Relaxed structures from a DFT study of the coincidence interface of Si-terminated CoSi2(111) with bcc Ta(110)

They can include metastable forms and reference structures, such as a clean host or a free molecule. Learned potentials proposed many of the starting structures, and made any amorphous part.

A slab (Co29Si58Ta64), relaxed in r2SCAN with the first 16 atoms held:
151
Lattice="-7.5171 6.51 0 -11.2757 -6.51 0 0 0 29.7118" pbc="T T F"
Ta -9.866 -5.696 23.712
Ta -12.45 -4.476 23.712
Ta -7.047 -4.069 23.712
Ta -9.631 -2.848 23.712
Ta -4.228 -2.441 23.712
Ta -12.215 -1.628 23.712
Ta -6.812 -1.221 23.712
Ta -1.409 -0.814 23.712
Ta -14.799 -0.407 23.712
Ta -9.396 0 23.712
Ta -3.993 0.407 23.712
Ta -11.98 1.221 23.712
Ta -6.577 1.628 23.712
Ta -9.162 2.848 23.712
Ta -3.759 3.255 23.712
Ta -6.343 4.476 23.712
Si -9.698 -5.308 7.431
Si -11.576 -2.055 7.421
Si -4.06 -2.058 7.416
Si -15.334 -2.035 7.443
Si -7.81 -2.047 7.434
Si -13.455 1.206 7.442
Si -9.696 1.202 7.418
Si -5.942 1.206 7.42
Si -2.172 1.206 7.426
Si -7.801 4.457 7.432
Co -13.454 -3.131 8.098
Co -9.691 -3.134 8.084
Co -5.934 -3.137 8.112
Co -15.334 0.138 8.121
Co -11.578 0.12 8.089
Co -7.816 0.126 8.099
Co -4.061 0.12 8.064
Co -0.294 0.118 8.103
Co -9.688 3.373 8.076
Co -5.925 3.373 8.107
Si -11.579 -4.22 8.879
Si -7.816 -4.21 8.899
Si -17.206 -0.965 8.894
Si -13.453 -0.962 8.884
Si -9.7 -0.956 8.867
Si -5.937 -0.961 8.878
Si -2.179 -0.968 8.859
Si -11.562 2.29 8.877
Si -7.81 2.298 8.884
Si -4.049 2.288 8.886
Si -9.72 -3.134 10.346
Si -4.062 0.104 10.336
Si -13.448 -3.138 10.378
Si -5.929 -3.148 10.378
Si -15.335 0.143 10.397
Si -11.578 0.122 10.37
Si -7.819 0.144 10.369
Si -0.297 0.107 10.377
Si -9.688 3.372 10.358
Si -5.912 3.363 10.386
Co -11.559 -4.219 11.21
Co -17.197 -0.971 11.213
Co -13.462 -0.955 11.199
Co -9.705 -0.971 11.19
Co -5.929 -0.973 11.217
Co -2.208 -0.977 11.174
Co -4.025 2.245 11.217
Co -11.559 2.289 11.203
Co -7.807 2.308 11.213
Co -7.844 -4.178 11.259
Si -7.82 -2.007 11.82
Si -15.32 -2.06 11.948
Si -11.606 -2.049 11.948
Si -13.449 1.224 11.938
Si -9.693 -5.327 11.989
Si -4.065 -2.074 11.969
Si -9.692 1.216 11.954
Si -5.951 1.192 11.961
Si -2.116 1.17 11.97
Si -7.818 4.479 11.954
Si -13.438 -0.953 13.446
Si -9.781 -0.961 13.387
Si -2.235 -1.043 13.397
Si -4.155 2.293 13.396
Si -7.954 -4.253 13.525
Si -11.457 -4.225 13.452
Si -5.836 -0.96 13.476
Si -17.204 -0.941 13.454
Si -7.785 2.297 13.454
Si -11.592 2.351 13.475
Co -13.539 1.363 14.275
Co -15.204 -2.198 14.367
Co -4.091 -2.072 14.424
Co -11.603 -2.033 14.379
Co -9.557 1.096 14.361
Co -5.944 1.248 14.402
Co -7.868 4.743 14.387
Co -9.831 -5.435 14.496
Co -1.52 0.763 14.556
Si -7.752 -0.433 14.699
Si -13.368 -3.552 14.774
Si -15.249 0.042 14.811
Si -11.653 0.267 14.78
Si -9.575 3.323 14.814
Si -6.035 3.525 14.804
Si -9.474 -2.952 14.875
Si -3.816 0.27 14.867
Ta -13.158 3.24 16.566
Ta -8.457 -4.806 16.707
Ta -11.159 -3.723 16.673
Ta -2.766 -1.518 16.696
Ta -5.471 -0.458 16.682
Ta -0.01 -0.005 16.667
Ta -16.291 -1.222 16.774
Ta -10.712 -0.897 16.799
Ta -13.37 0.44 16.804
Ta -8.017 0.897 16.823
Ta -10.636 2.046 16.772
Ta -5.094 2.368 16.828
Ta -7.734 3.661 16.837
Ta -13.685 -2.289 16.896
Ta -8.105 -1.984 16.888
Ta -2.521 1.315 16.929
Ta -4.235 -2.446 19.035
Ta -9.869 -5.685 19.075
Ta -9.63 -2.863 19.108
Ta -6.792 -1.211 19.141
Ta -1.41 -0.794 19.091
Ta -14.817 -0.389 19.134
Ta -9.396 -0.002 19.138
Ta -4.018 0.387 19.135
Ta -11.973 1.237 19.123
Ta -6.589 1.638 19.143
Ta -14.534 2.452 19.059
Ta -9.185 2.862 19.129
Ta -6.348 4.496 19.144
Ta -12.423 -4.449 19.164
Ta -12.201 -1.601 19.151
Ta -3.771 3.26 19.168
Ta -11.275 -6.504 21.448
Ta -8.454 -4.879 21.429
Ta -5.635 -3.247 21.439
Ta -2.824 -1.621 21.434
Ta -10.577 2.045 21.447
Ta -11.033 -3.662 21.456
Ta -13.622 -2.43 21.476
Ta -8.218 -2.044 21.451
Ta -16.212 -1.213 21.457
Ta -10.799 -0.812 21.461
Ta -5.402 -0.409 21.458
Ta -13.394 0.425 21.452
Ta -7.991 0.819 21.465
Ta -2.584 1.218 21.463
Ta -5.173 2.442 21.471
Ta -7.765 3.677 21.458

A slab (Co30Si60Ta64), relaxed in r2SCAN with the first 16 atoms held:
154
Lattice="-7.5171 6.51 0 -11.2757 -6.51 0 0 0 29.7118" pbc="T T F"
Ta -9.866 -5.696 23.712
Ta -12.45 -4.476 23.712
Ta -7.047 -4.069 23.712
Ta -9.631 -2.848 23.712
Ta -4.228 -2.441 23.712
Ta -12.215 -1.628 23.712
Ta -6.812 -1.221 23.712
Ta -1.409 -0.814 23.712
Ta -14.799 -0.407 23.712
Ta -9.396 0 23.712
Ta -3.993 0.407 23.712
Ta -11.98 1.221 23.712
Ta -6.577 1.628 23.712
Ta -9.162 2.848 23.712
Ta -3.759 3.255 23.712
Ta -6.343 4.476 23.712
Si -11.988 -4.604 7.203
Si -8.203 -4.596 7.227
Si -13.875 -1.359 7.25
Si -10.112 -1.33 7.245
Si -6.35 -1.349 7.203
Si -2.565 -1.341 7.227
Si -11.998 1.881 7.234
Si -8.237 1.896 7.25
Si -4.474 1.925 7.245
Si -6.36 5.136 7.234
Co -10.083 -5.691 7.836
Co -4.445 -2.436 7.836
Co -11.998 -2.43 7.891
Co -8.224 -2.423 7.891
Co -13.87 0.801 7.932
Co -6.36 0.825 7.891
Co -2.586 0.832 7.891
Co -8.232 4.056 7.932
Co -15.756 -2.427 7.959
Co -10.118 0.828 7.959
Si -10.115 -3.515 8.633
Si -6.329 -3.512 8.639
Si -4.477 -0.26 8.633
Si -0.691 -0.257 8.639
Si -13.869 -3.51 8.702
Si -15.749 -0.268 8.714
Si -11.984 -0.274 8.722
Si -8.232 -0.255 8.702
Si -10.111 2.987 8.714
Si -6.346 2.981 8.722
Si -10.106 -5.688 10.099
Si -4.468 -2.433 10.099
Si -15.751 -2.442 10.234
Si -12.022 -2.437 10.17
Si -8.233 -2.392 10.152
Si -13.834 0.786 10.199
Si -10.113 0.813 10.234
Si -6.384 0.818 10.17
Si -2.595 0.863 10.152
Si -8.196 4.041 10.199
Co -10.158 -3.528 10.95
Co -6.278 -3.497 10.95
Co -4.52 -0.273 10.95
Co -0.64 -0.242 10.95
Co -13.874 -3.523 11.048
Co -8.237 -0.268 11.048
Co -11.98 -0.3 11.064
Co -15.777 -0.242 11.104
Co -10.139 3.013 11.104
Co -6.342 2.955 11.064
Si -8.191 -4.511 11.411
Si -2.553 -1.256 11.411
Si -12.014 -4.632 11.781
Si -13.871 -1.374 11.829
Si -10.101 -1.396 11.808
Si -6.376 -1.377 11.781
Si -12.006 1.846 11.808
Si -8.233 1.881 11.829
Si -4.463 1.859 11.808
Si -6.368 5.101 11.808
Si -10.237 -3.616 13.218
Si -6.312 -3.591 13.212
Si -4.599 -0.36 13.218
Si -0.674 -0.336 13.212
Si -13.848 -3.614 13.31
Si -15.813 -0.555 13.336
Si -11.985 -0.351 13.327
Si -8.21 -0.359 13.31
Si -10.175 2.7 13.336
Si -6.347 2.904 13.327
Co -15.856 1.668 13.548
Co -10.218 4.923 13.548
Co -10.023 -1.538 14.205
Co -13.877 -1.374 14.244
Co -4.385 1.717 14.205
Co -8.239 1.881 14.244
Co -12.067 -4.738 14.318
Co -6.429 -1.483 14.318
Co -12.026 1.732 14.35
Co -6.388 4.987 14.35
Si -8.23 -2.915 14.581
Si -2.592 0.34 14.581
Si -14.129 0.88 14.598
Si -8.491 4.135 14.598
Si -11.996 -2.453 14.737
Si -6.358 0.802 14.737
Si -9.988 -5.712 14.754
Si -15.659 -2.646 14.755
Si -4.35 -2.457 14.754
Si -10.021 0.609 14.755
Ta -8.359 -4.818 16.694
Ta -10.99 -3.721 16.731
Ta -2.721 -1.563 16.694
Ta -16.235 -1.137 16.74
Ta -5.352 -0.466 16.731
Ta -10.597 2.118 16.74
Ta -13.226 3.212 16.712
Ta -7.589 6.467 16.712
Ta -13.656 -2.445 16.769
Ta -10.825 -0.843 16.773
Ta -8.018 0.81 16.769
Ta -5.187 2.412 16.773
Ta -8.245 -1.972 16.862
Ta -13.343 0.352 16.873
Ta -2.608 1.283 16.862
Ta -7.705 3.607 16.873
Ta -9.86 -5.693 19.085
Ta -12.432 -4.475 19.132
Ta -7.044 -4.066 19.113
Ta -9.643 -2.853 19.121
Ta -4.222 -2.438 19.085
Ta -12.222 -1.632 19.137
Ta -6.794 -1.22 19.132
Ta -1.406 -0.811 19.113
Ta -14.808 -0.415 19.126
Ta -9.403 -0.005 19.137
Ta -4.005 0.402 19.121
Ta -11.969 1.237 19.135
Ta -6.584 1.623 19.137
Ta -9.17 2.84 19.126
Ta -3.765 3.25 19.137
Ta -6.331 4.492 19.135
Ta -11.274 -6.508 21.448
Ta -8.458 -4.883 21.446
Ta -11.037 -3.665 21.45
Ta -5.636 -3.253 21.448
Ta -2.82 -1.628 21.446
Ta -5.399 -0.409 21.45
Ta -13.626 -2.443 21.459
Ta -8.218 -2.04 21.457
Ta -16.209 -1.217 21.452
Ta -10.807 -0.815 21.459
Ta -13.392 0.411 21.459
Ta -7.988 0.812 21.459
Ta -2.581 1.215 21.457
Ta -10.571 2.038 21.452
Ta -5.169 2.44 21.459
Ta -7.754 3.666 21.459

A slab (Co31Si62Ta64), relaxed in r2SCAN with the first 16 atoms held:
157
Lattice="-7.5171 6.51 0 -11.2757 -6.51 0 0 0 29.7118" pbc="T T F"
Ta -9.866 -5.696 23.712
Ta -12.45 -4.476 23.712
Ta -7.047 -4.069 23.712
Ta -9.631 -2.848 23.712
Ta -4.228 -2.441 23.712
Ta -12.215 -1.628 23.712
Ta -6.812 -1.221 23.712
Ta -1.409 -0.814 23.712
Ta -14.799 -0.407 23.712
Ta -9.396 0 23.712
Ta -3.993 0.407 23.712
Ta -11.98 1.221 23.712
Ta -6.577 1.628 23.712
Ta -9.162 2.848 23.712
Ta -3.759 3.255 23.712
Ta -6.343 4.476 23.712
Si -12.29 -5.335 6.905
Si -14.146 -2.065 6.927
Si -10.377 -2.093 6.947
Si -4.78 1.137 6.927
Si -16.019 1.185 6.941
Si -8.507 1.153 6.94
Si -6.635 4.407 6.89
Si -6.647 -2.084 6.974
Si -12.264 1.171 6.955
Si -10.441 4.41 6.953
Co -17.907 0.093 7.538
Co -12.284 -3.167 7.595
Co -14.148 0.107 7.625
Co -10.376 0.08 7.602
Co -6.648 0.077 7.634
Co -2.896 0.081 7.587
Co -8.533 3.33 7.573
Co -4.742 3.318 7.562
Co -8.509 -3.182 7.658
Co -12.308 3.33 7.678
Si -16.036 -1.02 8.323
Si -8.519 5.509 8.31
Si -10.413 -4.251 8.382
Si -12.263 -0.998 8.368
Si -8.512 -1.011 8.438
Si -4.767 -0.998 8.43
Si -2.872 2.243 8.398
Si -10.405 2.251 8.383
Si -6.635 2.263 8.351
Si -14.165 2.253 8.478
Si -17.928 0.089 9.797
Si -8.53 3.331 9.845
Si -4.717 3.303 9.837
Si -8.528 -3.168 9.922
Si -12.3 -3.149 9.867
Si -14.146 0.074 9.886
Si -10.366 0.069 9.873
Si -6.638 0.079 9.915
Si -2.885 0.079 9.873
Si -12.315 3.357 9.942
Co -16.033 -1.052 10.622
Co -8.486 5.515 10.588
Co -10.455 -4.232 10.728
Co -12.255 -0.974 10.676
Co -10.432 2.242 10.698
Co -6.622 2.287 10.664
Co -8.51 -1.039 10.786
Co -4.767 -0.992 10.759
Co -2.861 2.235 10.756
Co -14.193 2.243 10.922
Si -16.123 1.082 11.209
Si -8.52 1.178 11.371
Si -10.364 4.427 11.417
Si -12.277 -5.355 11.523
Si -14.153 -2.083 11.459
Si -10.397 -2.08 11.531
Si -12.263 1.187 11.485
Si -4.762 1.175 11.514
Si -6.588 4.453 11.458
Si -6.621 -2.067 11.6
Si -8.396 5.507 12.73
Si -12.209 -0.914 12.818
Si -15.991 -0.933 12.905
Si -6.577 2.376 12.856
Si -10.476 -4.187 13.012
Si -4.743 -0.984 13.01
Si -10.42 2.209 12.966
Si -2.888 2.243 13.013
Si -8.507 -1.051 13.056
Si -13.872 2.344 13.184
Co -15.907 1.389 13.359
Co -8.43 1.194 13.6
Co -10.225 4.439 13.705
Co -14.094 -1.954 13.808
Co -4.761 1.24 13.935
Co -12.198 -5.52 14.046
Co -6.499 4.644 14.027
Co -6.509 -2.076 14.111
Co -10.482 -2.021 14.088
Co -12.178 1.16 14.32
Si -8.513 -3.229 14.482
Si -3.073 0.002 14.508
Si -6.728 0.088 14.456
Si -12.467 -3.413 14.565
Si -14.434 0.296 14.57
Si -17.475 0.375 14.554
Si -4.577 3.429 14.625
Si -11.982 3.495 14.628
Si -10.032 0.221 14.698
Si -8.967 2.895 14.934
Co -6.686 2.315 15.043
Si -8.517 5.356 14.996
Si -12.378 -1.09 15.074
Ta -10.975 -3.581 16.646
Ta -8.219 -1.952 16.646
Ta -16.204 -1.24 16.632
Ta -5.417 -0.403 16.613
Ta -15.941 1.596 16.62
Ta -5.784 -3.286 16.744
Ta -8.073 0.928 16.725
Ta -2.479 1.196 16.661
Ta -10.375 4.774 16.664
Ta -11.154 -6.409 16.843
Ta -13.699 -2.49 16.78
Ta -10.715 2.026 16.776
Ta -10.768 -0.774 16.936
Ta -13.432 0.405 16.907
Ta -5.095 2.402 16.945
Ta -7.685 3.774 16.947
Ta -6.818 -1.209 19.041
Ta -9.827 -5.671 19.115
Ta -12.42 -4.496 19.067
Ta -7.077 -4.06 19.098
Ta -9.629 -2.834 19.07
Ta -4.265 -2.425 19.09
Ta -14.822 -0.434 19.132
Ta -4.003 0.384 19.059
Ta -8.922 5.694 19.134
Ta -14.999 -3.275 19.163
Ta -12.218 -1.644 19.173
Ta -9.381 0.027 19.155
Ta -11.995 1.25 19.164
Ta -6.612 1.626 19.15
Ta -9.211 2.863 19.164
Ta -6.278 4.493 19.153
Ta -8.462 -4.865 21.444
Ta -11.039 -3.659 21.442
Ta -5.648 -3.249 21.447
Ta -8.221 -2.031 21.427
Ta -2.828 -1.624 21.44
Ta -5.407 -0.411 21.426
Ta -2.575 1.199 21.435
Ta -11.272 -6.502 21.451
Ta -13.617 -2.458 21.463
Ta -16.201 -1.212 21.468
Ta -10.809 -0.813 21.471
Ta -13.401 0.408 21.467
Ta -7.987 0.814 21.468
Ta -10.578 2.046 21.473
Ta -5.162 2.429 21.467
Ta -7.755 3.674 21.468

A slab (Co32Si64Ta64), relaxed in r2SCAN with the first 16 atoms held:
160
Lattice="-7.5171 6.51 0 -11.2757 -6.51 0 0 0 29.7118" pbc="T T F"
Ta -9.866 -5.696 23.712
Ta -12.45 -4.476 23.712
Ta -7.047 -4.069 23.712
Ta -9.631 -2.848 23.712
Ta -4.228 -2.441 23.712
Ta -12.215 -1.628 23.712
Ta -6.812 -1.221 23.712
Ta -1.409 -0.814 23.712
Ta -14.799 -0.407 23.712
Ta -9.396 0 23.712
Ta -3.993 0.407 23.712
Ta -11.98 1.221 23.712
Ta -6.577 1.628 23.712
Ta -9.162 2.848 23.712
Ta -3.759 3.255 23.712
Ta -6.343 4.476 23.712
Si -8.991 -4.646 6.637
Si -14.641 -1.396 6.638
Si -10.866 -1.37 6.637
Si -7.081 -1.391 6.644
Si -12.751 1.867 6.634
Si -12.764 -4.647 6.683
Si -3.339 -1.402 6.69
Si -8.984 1.876 6.659
Si -5.228 1.862 6.66
Si -7.127 5.117 6.672
Co -10.872 -5.721 7.329
Co -12.742 -2.453 7.315
Co -8.978 -2.463 7.287
Co -5.205 -2.483 7.333
Co -14.634 0.767 7.282
Co -10.877 0.796 7.305
Co -7.094 0.785 7.306
Co -5.254 4.036 7.32
Co -3.369 0.761 7.365
Co -8.989 4.029 7.389
Si -14.631 -3.552 8.031
Si -7.107 -3.565 8.059
Si -10.858 -3.541 8.076
Si -16.511 -0.304 8.103
Si -12.752 -0.283 8.111
Si -8.986 -0.292 8.062
Si -5.245 -0.324 8.14
Si -1.468 -0.303 8.097
Si -7.111 2.939 8.144
Si -10.861 2.94 8.165
Si -10.848 -5.715 9.598
Si -8.971 -2.453 9.564
Si -5.204 -2.51 9.604
Si -12.741 -2.424 9.585
Si -3.393 0.743 9.626
Si -14.642 0.775 9.561
Si -10.881 0.786 9.583
Si -7.103 0.782 9.582
Si -5.258 4.034 9.592
Si -8.986 4.007 9.658
Co -7.082 -3.58 10.348
Co -14.639 -3.535 10.318
Co -10.834 -3.513 10.386
Co -16.511 -0.308 10.432
Co -8.986 -0.252 10.354
Co -1.457 -0.301 10.425
Co -5.317 -0.383 10.511
Co -12.764 -0.262 10.466
Co -10.863 2.915 10.536
Co -7.107 2.913 10.49
Si -12.716 -4.583 10.968
Si -9.015 -4.653 11.177
Si -14.627 -1.369 11.184
Si -10.894 -1.379 11.175
Si -3.337 -1.407 11.173
Si -5.195 1.846 11.176
Si -7.041 5.066 11.212
Si -7.23 -1.453 11.253
Si -12.741 1.885 11.254
Si -8.969 1.885 11.27
Si -7.13 -3.652 12.513
Si -14.593 -3.444 12.537
Si -9.093 -0.224 12.517
Si -1.215 -0.499 12.626
Si -11.034 -3.657 12.67
Si -16.483 -0.334 12.686
Si -5.165 -0.345 12.74
Si -12.787 -0.232 12.716
Si -7.025 2.876 12.736
Si -10.823 2.958 12.793
Co -13.063 -4.939 13.156
Co -8.983 -4.596 13.521
Co -10.85 -1.343 13.513
Co -3.18 -1.202 13.461
Co -4.915 1.763 13.488
Co -8.337 -2.06 13.627
Co -14.603 -1.397 13.579
Co -6.99 4.99 13.688
Co -8.885 1.767 13.873
Co -12.841 2.088 13.856
Si -14.783 0.611 14.333
Si -5.202 3.865 14.292
Si -9.066 3.99 14.33
Si -11.176 0.757 14.376
Si -4.521 -2.38 14.696
Si -12.641 -1.826 14.712
Si -17.72 0.48 14.708
Si -6.689 1.418 14.719
Co -14.382 -3.498 14.845
Si -6.734 -1.139 14.792
Si -3.477 0.623 14.839
Si -7.248 -3.605 14.86
Si -10.021 -3.033 14.875
Si -9.127 -0.331 14.856
Co -1.232 -0.247 14.887
Si -12.32 -4.465 15.161
Ta -16.13 -1.293 16.527
Ta -10.511 2.074 16.507
Ta -7.68 3.69 16.498
Ta -2.797 -1.558 16.616
Ta -10.903 -0.825 16.649
Ta -13.403 0.482 16.553
Ta -16.043 1.567 16.649
Ta -5.067 2.388 16.627
Ta -5.636 -3.203 16.8
Ta -8.275 -2.042 16.754
Ta -5.352 -0.382 16.785
Ta -7.949 0.806 16.794
Ta -13.587 -2.448 16.978
Ta -18.738 0.004 16.985
Ta -11.025 -3.655 17.107
Ta -2.534 1.215 17.113
Ta -14.791 -0.412 19.034
Ta -11.982 1.257 19.006
Ta -9.159 2.839 18.982
Ta -6.343 4.45 19.01
Ta -6.82 -1.22 19.11
Ta -9.418 0.042 19.077
Ta -6.586 1.64 19.075
Ta -14.551 2.418 19.082
Ta -11.729 4.053 19.076
Ta -9.571 -2.806 19.207
Ta -12.187 -1.567 19.171
Ta -4.05 0.365 19.182
Ta -17.322 0.809 19.178
Ta -3.801 3.247 19.159
Ta -8.944 5.642 19.157
Ta -12.436 -4.475 19.316
Ta -16.209 -1.227 21.415
Ta -13.381 0.414 21.416
Ta -7.997 0.827 21.428
Ta -10.569 2.037 21.408
Ta -13.146 3.244 21.428
Ta -7.764 3.659 21.407
Ta -11.021 -3.65 21.516
Ta -13.634 -2.422 21.48
Ta -8.207 -2.024 21.462
Ta -10.802 -0.778 21.46
Ta -5.415 -0.412 21.466
Ta -2.602 1.208 21.507
Ta -15.944 1.614 21.459
Ta -5.198 2.451 21.454
Ta -10.341 4.852 21.455
Ta -7.509 6.489 21.482

A slab (Co30Si60Ta64), relaxed in r2SCAN with the first 16 atoms held:
154
Lattice="-7.5171 6.51 0 -11.2757 -6.51 0 0 0 29.7118" pbc="T T F"
Ta -9.866 -5.696 23.712
Ta -12.45 -4.476 23.712
Ta -7.047 -4.069 23.712
Ta -9.631 -2.848 23.712
Ta -4.228 -2.441 23.712
Ta -12.215 -1.628 23.712
Ta -6.812 -1.221 23.712
Ta -1.409 -0.814 23.712
Ta -14.799 -0.407 23.712
Ta -9.396 0 23.712
Ta -3.993 0.407 23.712
Ta -11.98 1.221 23.712
Ta -6.577 1.628 23.712
Ta -9.162 2.848 23.712
Ta -3.759 3.255 23.712
Ta -6.343 4.476 23.712
Si -14.482 -3.473 7.22
Si -10.679 -3.46 7.223
Si -6.953 -3.49 7.218
Si -8.844 -0.218 7.22
Si -5.041 -0.205 7.223
Si -1.315 -0.235 7.218
Si -16.335 -0.236 7.258
Si -12.594 -0.207 7.258
Si -10.697 3.019 7.258
Si -6.957 3.048 7.258
Co -12.566 -4.546 7.824
Co -6.928 -1.291 7.824
Co -8.822 -4.573 7.915
Co -14.465 -1.314 7.944
Co -10.717 -1.294 7.919
Co -3.184 -1.318 7.915
Co -8.827 1.941 7.944
Co -12.593 1.954 7.938
Co -5.079 1.961 7.919
Co -6.955 5.209 7.938
Si -8.806 -2.376 8.631
Si -3.168 0.879 8.631
Si -10.71 -5.647 8.676
Si -12.591 -2.391 8.683
Si -5.072 -2.392 8.676
Si -14.458 0.854 8.718
Si -10.714 0.877 8.72
Si -6.953 0.864 8.683
Si -8.821 4.109 8.718
Si -5.076 4.132 8.72
Si -12.583 -4.56 10.082
Si -6.945 -1.305 10.082
Si -8.787 -4.596 10.175
Si -14.484 -1.316 10.219
Si -10.718 -1.254 10.178
Si -3.149 -1.341 10.175
Si -12.604 1.936 10.214
Si -8.846 1.939 10.219
Si -5.08 2.001 10.178
Si -6.966 5.191 10.214
Co -8.752 -2.345 10.94
Co -3.114 0.91 10.94
Co -10.752 -5.641 11.041
Co -5.115 -2.386 11.041
Co -12.602 -2.436 11.053
Co -14.47 0.838 11.063
Co -6.964 0.819 11.053
Co -10.734 0.875 11.064
Co -8.832 4.093 11.063
Co -5.096 4.13 11.064
Si -10.604 -3.422 11.377
Si -4.967 -0.167 11.377
Si -14.525 -3.485 11.8
Si -6.988 -3.518 11.796
Si -1.35 -0.263 11.796
Si -16.379 -0.218 11.825
Si -12.603 -0.248 11.827
Si -8.888 -0.23 11.8
Si -10.741 3.037 11.825
Si -6.965 3.007 11.827
Si -8.852 -2.399 13.201
Si -3.214 0.856 13.201
Si -10.841 -5.843 13.292
Si -5.203 -2.588 13.292
Si -12.835 -2.396 13.302
Si -14.521 0.844 13.325
Si -10.759 0.835 13.326
Si -7.197 0.859 13.302
Si -8.884 4.099 13.325
Si -5.121 4.09 13.326
Co -10.932 -3.593 13.507
Co -5.294 -0.338 13.507
Co -12.58 -0.325 14.237
Co -16.439 -0.15 14.233
Co -6.942 2.93 14.237
Co -10.801 3.105 14.233
Co -7.078 -3.574 14.333
Co -14.622 -3.527 14.335
Co -8.984 -0.272 14.335
Co -1.44 -0.319 14.333
Si -9.211 -4.409 14.586
Si -10.772 -1.698 14.587
Si -3.573 -1.154 14.586
Si -5.134 1.557 14.587
Si -12.531 -4.523 14.76
Si -6.894 -1.268 14.76
Si -14.572 -1.229 14.756
Si -12.58 1.834 14.753
Si -8.934 2.026 14.756
Si -6.942 5.089 14.753
Ta -11.3 -6.425 16.737
Ta -10.938 -3.6 16.706
Ta -5.662 -3.17 16.737
Ta -13.564 -2.5 16.737
Ta -8.293 -2.073 16.707
Ta -5.3 -0.345 16.706
Ta -7.926 0.755 16.737
Ta -2.656 1.182 16.707
Ta -16.237 -1.22 16.776
Ta -13.405 0.388 16.775
Ta -10.599 2.036 16.776
Ta -7.767 3.643 16.775
Ta -10.826 -0.746 16.863
Ta -15.927 1.579 16.862
Ta -5.189 2.509 16.863
Ta -10.29 4.834 16.862
Ta -12.443 -4.469 19.085
Ta -7.036 -4.051 19.133
Ta -15.014 -3.251 19.133
Ta -9.626 -2.844 19.112
Ta -12.225 -1.628 19.123
Ta -6.805 -1.214 19.085
Ta -1.398 -0.796 19.133
Ta -14.804 -0.408 19.138
Ta -9.376 0.004 19.133
Ta -3.988 0.411 19.112
Ta -17.39 0.808 19.122
Ta -11.986 1.22 19.139
Ta -6.587 1.627 19.123
Ta -9.166 2.847 19.138
Ta -11.752 4.063 19.122
Ta -6.348 4.475 19.139
Ta -11.04 -3.661 21.446
Ta -8.219 -2.032 21.448
Ta -5.403 -0.406 21.446
Ta -2.581 1.223 21.448
Ta -11.276 -6.504 21.451
Ta -8.459 -4.876 21.458
Ta -5.638 -3.249 21.451
Ta -13.621 -2.443 21.451
Ta -2.821 -1.621 21.458
Ta -16.21 -1.22 21.459
Ta -10.802 -0.817 21.458
Ta -13.39 0.407 21.459
Ta -7.983 0.812 21.451
Ta -10.572 2.035 21.459
Ta -5.164 2.438 21.458
Ta -7.753 3.662 21.459
